Relaxed structures: amorphous SiO2/HfO2 with an oxide layer of 50% P and 50% Sc

Each slab has the added oxide between SiO2 below and HfO2 above. Learned potentials melted, quenched and relaxed it. DFT then relaxed only its middle, for up to 12 steps.

A slab (Hf24O112P4Sc4Si24), relaxed in r2SCAN:
168
Lattice="10.5 0 0 0 10.5 0 0 0 30" pbc="T T F"
O 3.78 10.468 5.388
O 1.109 0.936 5.466
O 6.567 9.819 5.646
O 9.047 0.356 5.677
O 8.426 7.992 5.805
Si 2.573 0.771 6.147
Si 8.095 9.594 6.178
Si 10.237 1.318 6.301
O 10.096 2.97 6.311
O 6.473 6.124 6.303
Si 5.128 10.182 6.312
O 3.135 2.263 6.486
O 8.878 5.301 6.55
Si 7.968 6.648 6.66
O 5.051 3.951 6.831
O 5.435 1.147 6.994
O 4.681 8.892 7.197
Si 4.541 2.48 7.282
Si 9.962 4.317 7.274
Si 5.628 5.337 7.454
O 0.673 5.413 7.553
O 2.347 10.496 7.583
O 8.275 9.634 7.791
O 10.433 0.871 7.856
O 2.32 7.533 7.972
O 4.578 6.407 8.062
O 7.896 7.128 8.229
Si 3.906 7.888 8.21
Si 0.96 6.769 8.447
O 10.276 7.886 8.435
Si 1.273 0.52 8.687
O 9.624 3.639 8.72
O 6.603 4.826 8.652
Si 8.754 8.41 8.743
O 4.354 2.448 8.888
O 1.867 1.854 9.414
O 4.13 8.521 9.711
O 0.971 9.99 9.884
Si 3.173 2.626 9.992
O 1.004 6.325 9.958
Si 6.893 4.692 10.239
Si 9.702 3.93 10.287
O 2.968 4.183 10.313
O 8.49 8.623 10.314
O 8.468 4.995 10.475
O 0.611 4.19 10.908
Si 1.886 5.322 10.906
O 6.695 3.196 10.959
O 3.156 6.504 10.984
O 9.226 2.613 11.108
O 5.969 5.695 11.117
Si 3.64 7.997 11.18
O 3.619 1.898 11.412
Si 1.054 9.558 11.433
Si 9.095 8.096 11.73
O 0.2 8.227 11.688
O 2.591 9.139 11.785
Si 7.874 2.67 11.966
O 0.188 0.194 12.339
O 8.744 6.672 12.298
O 4.86 7.769 12.311
O 7.933 1.147 12.548
Si 5.394 6.237 12.525
O 1.694 5.466 12.567
O 8.555 9.188 12.825
Si 9.156 0.163 12.923
Si 3.813 2.189 12.972
O 7.926 3.679 13.294
O 4.308 5.228 13.276
O 5.278 2.549 13.496
O 2.741 3.234 13.604
Si 2.73 4.877 13.594
O 6.522 5.979 13.709
O 3.403 0.733 13.772
Sc 8.519 5.685 13.863
Sc 6.249 3.942 14.421
O 9.299 0.438 14.592
O 2.32 5.455 15.029
O 9.28 7.211 15.049
P 3.445 0.404 15.253
O 3.582 9.354 15.515
O 7.033 10.133 15.553
P 8.487 0.019 15.816
O 10.282 3.971 15.848
O 4.694 0.964 15.941
O 7.764 4.978 15.873
O 2.113 0.755 15.95
O 6.811 2.821 16.133
P 9.78 7.83 16.301
O 0.785 7.955 16.32
O 6.417 7.52 16.505
Hf 5.463 9.117 16.501
O 9.22 9.315 16.478
Hf 1.371 4.868 16.614
O 8.516 1.111 16.863
Hf 8.822 3.304 16.945
O 2.642 3.434 17.139
Sc 2.072 9.28 17.25
Hf 6.16 1.579 17.456
O 3.049 6.011 17.46
Hf 7.278 6.027 17.49
O 9.209 7.157 17.571
Hf 1.944 1.684 17.92
O 4.029 8.201 18.081
O 5.953 10.092 18.143
O 3.381 0.264 18.177
O 0.033 2.526 18.259
O 0.829 10.37 18.325
O 8.593 4.639 18.353
O 5.596 5.412 18.397
O 0.686 5.416 18.457
O 4.902 2.662 18.58
P 3.052 7.049 18.577
Sc 3.763 4.314 18.73
O 1.761 7.829 18.764
O 7.363 2.163 19.001
Hf 9.732 6.118 19.56
O 7.609 6.615 19.614
O 2.278 2.755 19.66
Hf 4.418 9.838 19.745
O 3.53 6.259 19.791
Hf 0.388 2.795 20.24
Hf 6.015 2.61 20.329
Hf 5.79 6.316 20.304
Hf 0.71 9.605 20.253
O 2.615 9.672 20.374
O 10.167 7.896 20.6
O 5.011 0.976 20.75
O 5.08 4.381 20.741
O 5.088 8.123 20.682
O 10.344 0.929 20.753
O 9.959 4.487 20.773
O 0.939 2.711 22.437
O 6.192 2.712 22.443
O 0.942 6.208 22.435
O 6.191 6.213 22.443
O 0.941 9.709 22.437
O 6.195 9.709 22.441
O 3.666 2.714 22.639
O 8.912 2.713 22.631
O 3.665 6.215 22.637
O 8.914 6.215 22.63
O 3.664 9.716 22.639
O 8.916 9.713 22.631
Hf 4.78 0.964 22.93
Hf 10.029 0.964 22.919
Hf 4.781 4.466 22.928
Hf 10.029 4.463 22.917
Hf 4.778 7.966 22.929
Hf 10.03 7.964 22.918
Hf 2.193 2.713 24.023
Hf 7.446 2.711 24.025
Hf 2.192 6.211 24.023
Hf 7.448 6.214 24.024
Hf 2.191 9.712 24.024
Hf 7.448 9.71 24.025
O 0.9 0.963 24.392
O 6.154 0.962 24.399
O 8.595 0.962 24.446
O 0.899 4.464 24.391
O 6.153 4.466 24.4
O 8.593 4.464 24.443
O 0.899 7.963 24.392
O 6.152 7.968 24.399
O 8.596 7.962 24.448
O 3.34 0.964 24.454
O 3.341 4.464 24.451
O 3.338 7.964 24.452

A slab (Hf24O112P4Sc4Si24), relaxed in r2SCAN:
168
Lattice="10.5 0 0 0 10.5 0 0 0 30" pbc="T T F"
O 0.8 4.905 5.501
O 2.121 7.28 5.485
O 0.813 2.128 5.847
O 3.674 9.359 5.79
O 4.831 1.484 5.895
O 10.127 7.461 5.856
O 3.021 3.514 5.962
Si 0.868 6.426 6.069
O 6.137 9.443 6.126
Si 1.425 3.586 6.25
O 0.05 10.174 6.259
Si 4.831 10.38 6.369
Si 3.241 7.932 6.457
O 5.405 4.219 6.635
O 4.287 6.705 6.641
Si 4.372 2.923 6.65
Si 9.913 8.779 6.81
O 6.742 6.724 6.878
Si 0.687 0.964 6.996
O 8.355 8.876 7.04
Si 6.857 8.357 7.122
Si 5.452 5.758 7.248
O 2.126 0.716 7.739
O 1.055 6.288 7.687
O 1.073 3.748 7.825
O 2.691 8.242 7.974
O 4.603 10.493 7.961
O 10.264 1.556 8.22
O 4.023 2.496 8.194
O 0.096 8.623 8.272
Si 3.498 0.993 8.591
Si 1.317 7.613 8.578
O 6.269 8.581 8.607
O 5.309 5.519 8.855
Si 0.381 2.865 8.979
O 9.606 3.706 9.522
Si 6.348 9.486 9.899
O 6.542 0.601 10.039
O 1.055 7.253 10.149
O 3.58 0.777 10.213
O 1.353 2.688 10.279
O 7.755 8.903 10.4
Si 5.384 5.577 10.472
O 2.079 9.434 10.563
O 4.957 9.131 10.653
O 3.84 5.874 10.864
Si 8.971 3.795 11.004
Si 3.567 9.834 11.02
O 7.886 2.611 11.127
O 5.814 4.181 11.213
O 8.559 5.344 11.189
O 6.368 6.647 11.205
Si 0.922 8.502 11.187
Si 7.031 1.296 11.437
O 10.096 9.366 11.353
Si 8.537 9.23 11.748
Si 1.138 3.283 11.805
O 1.669 4.821 11.944
O 10.07 3.376 12.116
Si 7.714 6.388 12.114
O 5.703 1.826 12.243
Si 3.152 5.358 12.228
O 7.89 0.15 12.265
Si 5.358 3.394 12.578
O 8.374 7.825 12.55
O 3.516 9.217 12.595
O 1.327 7.996 12.688
O 1.87 2.312 12.837
O 3.904 4.064 12.833
O 3.299 6.68 13.211
P 2.721 8.125 13.373
O 7.549 5.614 13.502
O 1.129 0.21 13.989
O 6.02 3.588 14.038
O 3.545 1.101 14.12
P 2.041 1.349 14.082
O 2.67 8.451 14.804
Si 7.606 5.939 15.098
O 5.834 9.531 15.133
O 1.791 2.327 15.318
Sc 4.917 0.609 15.503
O 8.988 6.6 15.55
O 6.34 6.819 15.453
P 6.001 3.664 15.623
O 7.355 4.452 15.873
O 6.095 2.22 16.071
O 4.829 4.427 16.168
Hf 5.765 8.261 16.636
Sc 2.352 8.376 16.818
P 1.406 2.452 16.859
O 0.85 3.862 16.893
O 0.524 9.336 16.879
Hf 9.631 7.87 16.972
O 4.114 10.093 17.023
O 3.993 7.25 17.119
O 7.768 8.925 17.1
O 0.393 1.383 17.215
O 1.012 6.829 17.206
O 2.632 2.267 17.763
Sc 4.445 5.455 18.078
Hf 0.609 5.245 18.413
O 6.253 6.504 18.387
O 9.238 6.471 18.442
O 5.905 3.977 18.69
O 9.447 3.972 18.735
O 5.8 8.97 18.722
Hf 0.483 10.417 18.749
O 2.541 4.713 18.791
O 9.533 8.947 18.835
O 2.384 9.306 18.795
Hf 7.661 10.027 18.843
Sc 7.659 5.059 18.979
Hf 4.295 10.362 19.029
O 6.215 0.94 19.133
O 9.082 0.909 19.247
O 0.979 1.532 19.902
O 4.076 6.695 19.948
O 3.945 1.536 20.007
Hf 2.5 3.01 19.981
O 0.803 6.629 20.066
Hf 9.643 2.64 20.172
Hf 5.771 2.693 20.152
Hf 5.925 7.514 20.178
Hf 9.459 7.556 20.293
Hf 2.426 7.849 20.295
O 7.702 6.424 20.54
O 7.693 3.506 20.611
O 0.717 3.933 20.646
O 7.657 9.032 20.604
O 4.211 3.896 20.744
O 0.668 9.135 20.712
O 4.183 9.153 20.703
O 2.445 2.677 22.313
O 5.942 2.679 22.315
O 9.444 2.673 22.317
O 2.444 7.925 22.329
O 5.943 7.926 22.329
O 9.443 7.922 22.328
O 2.444 5.203 22.514
O 5.949 5.203 22.519
O 9.446 5.201 22.515
O 9.445 10.446 22.521
O 2.445 10.451 22.517
O 5.947 10.451 22.519
Hf 0.695 4.088 22.799
Hf 4.195 4.091 22.799
Hf 7.697 4.089 22.802
Hf 0.696 9.336 22.812
Hf 4.195 9.338 22.812
Hf 7.694 9.336 22.814
Hf 2.446 1.427 23.898
Hf 5.946 1.427 23.9
Hf 9.446 1.422 23.901
Hf 2.445 6.67 23.908
Hf 5.947 6.672 23.91
Hf 9.447 6.669 23.908
O 0.696 0.279 24.331
O 4.196 0.28 24.329
O 7.695 0.277 24.334
O 0.698 2.717 24.27
O 4.191 2.719 24.27
O 7.691 2.715 24.272
O 0.695 5.523 24.33
O 4.195 5.524 24.328
O 7.701 5.522 24.333
O 0.695 7.964 24.284
O 4.194 7.964 24.284
O 7.691 7.963 24.286

A slab (Hf24O112P4Sc4Si24), relaxed in r2SCAN:
168
Lattice="10.5 0 0 0 10.5 0 0 0 30" pbc="T T F"
O 8.537 1.519 5.472
O 7.627 9.33 5.508
O 7.318 6.586 5.574
O 8.149 4.062 5.747
O 9.685 7.836 5.704
O 0.241 3.421 5.815
O 1.026 5.926 5.978
Si 9.214 2.897 6.131
O 5.529 4.662 6.119
Si 8.112 7.9 6.139
Si 7.677 0.293 6.203
Si 7.079 5.138 6.309
O 2.837 4.144 6.366
O 6.146 0.677 6.636
Si 1.261 4.443 6.616
Si 0.442 7.311 6.557
O 1.574 8.473 6.823
Si 4.309 4.074 7.045
O 4.557 2.524 7.357
O 8.451 0.153 7.621
O 9.367 2.627 7.729
O 7.882 7.853 7.76
O 7.405 5.312 7.9
Si 5.653 1.527 7.956
O 10.353 6.924 8.008
O 3.285 7.091 8.121
O 0.984 4.418 8.236
Si 2.449 8.462 8.206
Si 8.473 1.536 8.489
O 4.376 4.827 8.479
O 7.002 2.208 8.559
O 3.362 9.729 8.554
Si 7.291 6.694 8.749
O 5.745 7.101 8.897
Si 4.351 6.326 9.055
O 5.035 0.847 9.3
Si 0.132 7.558 9.504
O 1.468 8.443 9.474
O 9.139 0.926 9.839
Si 0.727 4.678 9.797
Si 4.033 10.263 9.956
O 9.577 8.614 10.113
O 7.884 6.253 10.164
O 0.46 6.212 10.32
O 7.279 9.631 10.349
O 9.913 3.931 10.388
O 2.039 4.152 10.601
O 3.9 6.408 10.583
Si 8.842 9.991 10.561
O 4.856 9.043 10.684
O 3.083 0.351 11.152
Si 6.293 8.935 11.41
Si 7.306 6.054 11.681
Si 9.633 4.01 11.995
O 5.823 5.404 11.973
O 7.023 7.627 12.039
Si 4.348 6.188 12.123
O 9.071 10.321 12.124
Si 2.16 4.215 12.22
O 0.817 1.053 12.27
O 9.085 2.548 12.373
O 8.489 5.152 12.364
Si 2.195 0.242 12.561
O 3.187 3.05 12.675
O 0.597 4.251 12.743
O 6.216 9.901 12.717
Si 9.78 1.133 12.792
O 3.001 5.5 12.756
O 2.072 9.212 13.036
O 4.496 7.467 13.066
O 5.258 1.417 13.572
O 2.812 0.982 13.917
Si 3.822 2.257 13.938
P 5.679 0.001 13.986
Sc 3.151 8.197 14.276
O 9.552 1.067 14.361
O 4.635 9.67 14.749
O 6.802 0.026 15.027
O 4.313 3.157 15.155
Sc 8.718 0.298 15.85
O 2.455 7.206 15.928
O 0.151 9.758 16.07
O 5.731 7.701 16.531
Sc 5.655 2.977 16.665
O 4.725 1.181 16.8
O 5.695 5.159 16.794
O 0.336 5.993 16.754
O 7.434 1.684 16.931
Hf 5.711 9.864 16.855
P 1.756 6.32 16.967
O 7.754 9.32 17.217
P 0.572 0.051 17.267
O 2.651 5.089 17.279
O 1.928 0.685 17.38
O 9.974 1.164 17.398
P 5.815 6.502 17.424
O 3.901 9.346 17.617
O 7.121 6.573 18.353
O 1.901 7.131 18.436
O 0.255 9.623 18.536
Hf 3.674 1.175 18.554
Hf 8.468 1.921 18.618
O 4.752 3.074 18.599
O 7.258 3.651 18.602
O 4.742 6.683 18.633
O 5.64 0.056 18.847
O 9.828 3.461 18.895
Hf 8.649 8.643 18.853
Sc 3.321 4.541 19.022
O 9.624 6.829 18.998
Hf 8.608 5.086 19.21
Hf 3.342 8.429 19.229
O 2.337 2.687 19.349
O 8.409 0.039 19.485
O 2.729 10.367 19.796
Hf 0.738 3.318 20.346
Hf 5.976 3.328 20.308
O 1.852 5.09 20.277
Hf 0.692 6.759 20.316
O 7.182 8.452 20.251
Hf 6.005 6.775 20.405
Hf 6.595 0.067 20.517
O 7.444 1.941 20.503
Hf 0.848 10.091 20.48
O 4.68 4.989 20.733
O 7.245 5.156 20.662
O 1.914 8.283 20.716
O 10.464 1.455 20.762
O 4.881 1.559 20.813
O 4.644 8.301 20.798
O 9.931 8.591 20.836
O 9.907 5.034 20.87
O 0.645 3.255 22.502
O 5.892 3.26 22.481
O 0.643 6.759 22.504
O 5.89 6.764 22.483
O 0.644 10.262 22.503
O 5.89 10.27 22.479
O 3.363 3.262 22.685
O 8.617 3.256 22.689
O 3.361 6.763 22.681
O 8.618 6.76 22.692
O 3.361 10.263 22.683
O 8.617 10.259 22.687
Hf 4.48 1.513 22.964
Hf 9.735 1.508 22.984
Hf 4.479 5.013 22.964
Hf 9.732 5.008 22.986
Hf 4.478 8.514 22.962
Hf 9.733 8.511 22.986
Hf 1.899 3.259 24.083
Hf 7.14 3.258 24.07
Hf 1.9 6.761 24.084
Hf 7.141 6.761 24.07
Hf 1.899 10.261 24.084
Hf 7.141 10.262 24.068
O 5.848 1.517 24.44
O 5.847 5.015 24.438
O 5.848 8.52 24.433
O 0.604 1.512 24.461
O 3.049 1.51 24.501
O 8.29 1.507 24.502
O 0.603 5.01 24.46
O 3.047 5.012 24.499
O 8.287 5.008 24.502
O 0.604 8.512 24.461
O 3.048 8.511 24.5
O 8.288 8.511 24.503

A slab (Hf24O112P4Sc4Si24), relaxed in r2SCAN:
168
Lattice="10.5 0 0 0 10.5 0 0 0 30" pbc="T T F"
O 0.289 7.352 5.483
O 8.168 8.371 5.482
O 7.539 0.433 5.642
O 5.524 9.154 5.613
O 8.546 5.795 5.691
O 2.95 8.216 5.688
O 7.878 3.098 6.017
Si 9.219 7.242 6.016
Si 7.068 9.426 6.083
O 3.415 0.221 6.344
Si 4.06 9.236 6.343
O 9.895 1.526 6.41
O 10.325 4.081 6.388
Si 1.636 7.568 6.41
Si 8.265 1.59 6.519
O 1.94 2.366 6.537
Si 8.732 4.411 6.51
Si 0.412 2.685 6.953
O 2.099 6.208 7.183
Si 2.875 1.327 7.388
O 9.375 7.399 7.634
O 1.203 8.597 7.599
O 7.112 9.356 7.715
O 4.313 8.902 7.894
O 4.19 2.051 8.034
O 7.849 1.303 8.098
O 8.316 4.594 8.054
O 9.588 9.929 8.347
Si 10.303 8.498 8.397
O 1.874 0.763 8.578
O 0.317 2.795 8.582
O 5.764 4.244 8.583
O 3.12 4.274 8.608
Si 2.657 5.803 8.657
Si 8.041 10.284 8.683
Si 4.426 3.384 8.936
Si 7.263 4.038 9.119
O 3.954 6.67 9.113
Si 4.26 8.239 9.368
Si 0.948 1.665 9.592
O 1.523 6.007 9.782
O 10.398 8.041 9.92
O 5.6 8.62 10.189
O 7.585 10.245 10.197
O 3.072 8.768 10.322
O 10.253 1.032 10.493
O 4.588 3.043 10.481
O 7.585 3.436 10.471
O 2.054 2.064 10.706
Si 0.622 6.885 10.798
Si 6.236 9.856 11.021
O 5.226 0.61 11.134
O 10.089 5.895 11.503
Si 4.927 2.102 11.742
Si 2.647 8.707 11.889
O 1.396 7.698 11.961
Si 9.884 1.172 12.103
Si 2.215 1.345 12.171
O 5.452 6.402 12.35
O 2.38 10.235 12.265
O 8.816 2.319 12.36
O 7.88 4.999 12.375
O 6.753 9.52 12.502
O 6.153 2.719 12.554
Si 7.634 3.406 12.618
O 8.551 7.665 12.608
O 9.349 10.219 12.576
O 3.604 1.997 12.709
Si 9.01 6.106 12.707
O 0.775 1.577 12.87
O 3.698 8.083 12.98
Si 8.231 9.162 13.064
P 4.35 6.652 13.275
O 3.24 5.549 13.364
O 9.606 5.862 14.174
O 7.735 3.477 14.331
O 8.156 9.306 14.69
O 4.715 6.651 14.829
O 10.241 2.804 15.122
O 4.977 3.431 15.25
Hf 3.593 4.691 15.224
Sc 9.137 4.479 15.408
O 6.764 0.759 15.538
O 2.12 3.383 15.694
Sc 6.645 2.766 15.81
O 5.995 8.865 15.837
P 7.178 9.817 15.795
P 0.758 2.939 16.232
Sc 4.926 7.424 16.747
O 0.887 9.478 16.809
O 7.734 4.255 16.904
O 0.174 4.2 17.023
O 3.971 5.509 16.979
O 0.798 1.736 17.134
O 3.146 8.334 17.062
O 7.994 9.74 17.087
O 0.931 6.959 17.198
P 1.635 8.277 17.39
Hf 0.481 0.165 18.465
O 5.842 6.383 18.536
O 5.717 3.745 18.629
O 5.796 8.972 18.605
O 9.174 1.188 18.681
O 2.381 3.741 18.678
Hf 7.39 4.995 18.725
Hf 0.729 5.209 18.719
O 2.457 0.804 18.837
O 5.939 1.017 18.758
O 9.246 6.003 18.773
O 1.627 8.74 18.947
Hf 4.052 4.888 18.981
O 2.459 6.206 18.987
Hf 7.61 10.194 19.04
Sc 4.257 10.327 19.067
O 9.598 9.194 19.249
O 0.284 3.693 20.047
O 7.731 3.543 20.092
Hf 2.381 2.325 20.167
Hf 5.857 2.396 20.213
Hf 9.18 7.484 20.226
Hf 5.812 7.671 20.202
Hf 9.341 2.328 20.313
Hf 2.496 7.556 20.372
O 4.041 8.812 20.407
O 4.083 3.497 20.521
O 7.503 8.761 20.493
O 0.582 1.063 20.622
O 4.152 1.047 20.719
O 4.192 6.256 20.715
O 7.471 6.256 20.651
O 0.548 6.603 20.656
O 7.58 1.035 20.761
O 2.328 2.204 22.381
O 5.824 2.201 22.38
O 9.327 2.199 22.379
O 5.827 7.45 22.377
O 9.329 7.45 22.377
O 2.32 7.453 22.375
O 2.325 4.926 22.57
O 5.827 4.925 22.571
O 9.327 4.921 22.567
O 2.327 10.178 22.572
O 5.826 10.174 22.569
O 9.327 10.174 22.568
Hf 0.577 0.794 22.862
Hf 4.077 0.795 22.863
Hf 7.577 0.792 22.862
Hf 0.575 6.044 22.859
Hf 4.076 6.042 22.859
Hf 7.578 6.041 22.86
Hf 2.326 3.459 23.964
Hf 5.826 3.457 23.962
Hf 9.327 3.457 23.962
Hf 2.325 8.707 23.96
Hf 5.826 8.707 23.959
Hf 9.327 8.706 23.96
O 0.577 2.166 24.335
O 4.077 2.167 24.336
O 7.576 2.165 24.331
O 0.576 7.415 24.333
O 4.072 7.417 24.326
O 7.578 7.415 24.329
O 0.574 4.608 24.388
O 4.076 4.609 24.389
O 7.578 4.608 24.39
O 0.575 9.857 24.389
O 4.077 9.857 24.389
O 7.575 9.856 24.388

A slab (Hf24O112P4Sc4Si24), relaxed in r2SCAN:
168
Lattice="10.5 0 0 0 10.5 0 0 0 29" pbc="T T F"
O 8.62 4.161 5.042
O 5.714 4.137 5.235
O 0.747 5.16 5.2
O 2.702 7.331 5.328
O 5.277 7.773 5.514
O 3.892 2.138 5.662
Si 7.195 4.681 5.713
O 7.341 6.293 5.652
O 3.81 9.864 5.84
Si 10.064 4.243 5.862
Si 2.022 5.938 5.917
O 3.202 4.806 5.951
Si 4.367 3.67 6.085
Si 3.845 8.242 6.082
O 0.061 2.708 6.211
O 7.486 8.92 6.3
Si 6.628 7.547 6.368
O 9.301 0.423 6.481
Si 3.911 0.792 6.62
Si 8.727 9.537 7.132
O 9.757 8.275 7.214
Si 9.943 1.676 7.335
O 7.202 4.192 7.251
O 9.688 4.899 7.313
O 1.394 6.51 7.3
O 2.667 0.768 7.631
O 5.21 1.019 7.616
O 4.679 3.568 7.674
O 3.847 7.892 7.686
O 6.277 7.185 7.935
Si 0.535 7.675 8.02
Si 8.517 4.153 8.17
O 8.979 2.593 8.287
O 1.433 8.998 8.264
O 0.371 0.977 8.467
Si 5.148 2.332 8.603
O 8.257 10.079 8.582
Si 1.675 0.043 8.668
Si 4.896 7.31 8.793
O 4.284 5.805 9.308
O 0.244 7.075 9.488
O 6.475 2.213 9.553
O 8.339 4.937 9.569
O 4.105 2.945 9.805
O 2.284 0.185 10.096
O 5.079 8.144 10.137
Si 8.517 9.852 10.16
Si 3.903 4.521 10.285
O 7.535 8.678 10.572
O 9.957 9.278 10.653
O 8.03 0.672 10.934
O 2.372 4.535 10.938
Si 10.437 7.724 10.935
Si 6.638 1.518 11.028
Si 8.219 5.581 11.06
Si 6.315 7.875 11.135
O 6.772 6.338 11.195
O 9.281 6.741 11.492
O 5.254 0.874 11.552
O 4.81 4.68 11.642
Sc 3.213 0.563 11.703
O 1.113 7.694 12.036
O 3.281 9.127 12.005
O 8.394 4.43 12.136
O 2 2.144 12.182
Si 2.018 3.698 12.31
O 6.942 2.347 12.406
O 5.896 8.477 12.578
Si 2.552 7.971 12.74
O 3.444 6.631 12.857
O 0.607 4.367 12.991
Si 4.253 5.252 13.059
O 3.098 4.143 13.499
Hf 8.426 3.07 13.56
O 3.907 0.357 13.845
Sc 5.55 1.554 13.817
P 6.278 8.93 13.997
O 5.419 5.278 14.148
O 6.695 10.376 14.079
O 9.69 1.672 14.257
P 0.35 5.037 14.385
O 0.532 6.538 14.403
O 7.401 8 14.438
O 2.468 8.536 14.375
O 9.284 4.824 14.605
O 0.158 9.9 14.836
O 7.016 2.989 14.876
O 5.023 8.676 14.861
Si 3.641 9.641 14.851
O 1.538 1.532 15.088
P 0.16 0.898 15.201
O 4.506 2.524 15.309
Hf 8.304 6.519 15.373
O 1.051 4.33 15.493
Sc 0.725 8.198 15.731
Sc 2.615 3.081 15.829
Hf 5.561 4.149 15.829
O 3.396 10.126 16.347
O 3.736 4.853 16.403
O 9.483 7.488 16.413
O 6.979 5.632 16.486
O 10.2 0.975 16.661
O 1.184 8.649 17.659
O 2.377 3.157 17.906
O 5.65 3.647 17.938
O 5.186 8.711 17.973
O 8.783 4.196 18.142
O 8.389 10.249 18.175
O 5.944 0.697 18.28
Hf 0.026 10.301 18.346
Hf 3.978 10.259 18.254
Hf 3.444 4.944 18.392
Hf 7.132 5.224 18.526
O 1.98 0.4 18.612
O 2.124 6.257 18.938
P 7.234 0.187 19.02
O 5.068 6.001 18.954
O 7.445 6.97 19.286
O 10.444 1.494 19.416
Hf 1.96 2.231 19.626
Hf 5.517 2.542 19.646
Hf 5.689 7.781 19.581
Hf 1.82 8.052 19.589
O 3.933 1.327 19.681
Hf 9.183 3.041 19.66
O 7.525 1.501 19.794
O 3.601 8.956 19.945
O 6.875 9.583 20.031
O 3.776 3.807 20.079
O 0.242 9.184 20.08
O 0.408 3.85 20.155
O 7.152 3.964 20.156
O 1.983 2.721 21.762
O 5.481 2.726 21.76
O 8.99 2.721 21.762
O 1.986 7.97 21.77
O 5.485 7.975 21.767
O 8.994 7.97 21.771
O 5.484 0 21.959
O 1.984 5.249 21.963
O 8.987 5.249 21.959
O 5.486 5.253 21.955
O 1.982 10.498 21.965
O 8.986 10.497 21.964
Hf 0.236 4.136 22.248
Hf 3.735 4.138 22.243
Hf 7.235 4.139 22.243
Hf 0.236 9.384 22.256
Hf 3.732 9.387 22.252
Hf 7.234 9.387 22.252
Hf 1.983 1.476 23.35
Hf 5.483 1.476 23.344
Hf 8.984 1.473 23.348
Hf 5.487 6.723 23.349
Hf 1.986 6.721 23.354
Hf 8.989 6.72 23.353
O 0.233 2.769 23.723
O 3.732 2.771 23.718
O 7.232 2.77 23.714
O 0.239 8.017 23.733
O 3.734 8.019 23.726
O 7.237 8.018 23.723
O 0.232 0.328 23.778
O 3.734 0.33 23.774
O 7.232 0.33 23.772
O 0.235 5.574 23.776
O 3.739 5.576 23.771
O 7.236 5.576 23.77
